Relaxed surfaces of SrBi2Te4 (R-3m)

Miller indices refer to the conventional cell with roughly a = 4.5 Å, c = 44.0 Å. A slab's termination, or an adsorbate's site, needn't be the most stable one. Unless it was free, the lattice is the bulk crystal's, which may come from another functional.

A (0001) slab (2 Bi, 1 Sr and 4 Te atoms), relaxed in r2SCAN:
7
Lattice="4.5086 0 0 -2.2543 3.9046 0 0 0 26.8399" pbc="T T F"
Te 0 0 7.71
Bi 0 2.603 9.347
Te 2.254 1.302 11.396
Sr 0 0 13.42
Te 0 2.603 15.444
Bi 2.254 1.302 17.493
Te 0 0 19.13
